Relaxed crystal structures

NiSn (P213), no spin, relaxed in r2SCAN:
{"group": "P2_13", "cell": {"a": 5.046}, "sites": [["Ni", "4a", 0.1467, 0.1467, 0.1467], ["Sn", "4a", 0.8402, 0.8402, 0.8402]]}

Ni2GeSb (Pmma), relaxed in r2SCAN:
{"group": "Pmma", "cell": {"a": 5.001, "b": 3.803, "c": 12.957}, "sites": [["Ni", "2a", 0, 0, 0], ["Ni", "4j", 0.9959, 0.5, 0.2309], ["Ni", "2c", 0, 0, 0.5], ["Ge", "2f", 0.25, 0.5, 0.0718], ["Ge", "2e", 0.25, 0, 0.8411], ["Sb", "2e", 0.25, 0, 0.3221], ["Sb", "2f", 0.25, 0.5, 0.5918]]}

Ni2GeSb (Pmmn), relaxed in r2SCAN:
{"group": "Pmmn", "origin": 2, "cell": {"a": 3.812, "b": 4.997, "c": 6.469}, "sites": [["Ni", "4e", 0.25, 0.5056, 0.2321], ["Ge", "2a", 0.25, 0.25, 0.9164], ["Sb", "2b", 0.25, 0.75, 0.5909]]}

Ni2GeSb (P-6m2), relaxed in r2SCAN:
{"group": "P-6m2", "cell": {"a": 3.783, "c": 4.983}, "sites": [["Ni", "2g", 0, 0, 0.2409], ["Ge", "1c", "1/3", "2/3", 0], ["Sb", "1f", "2/3", "1/3", 0.5]]}
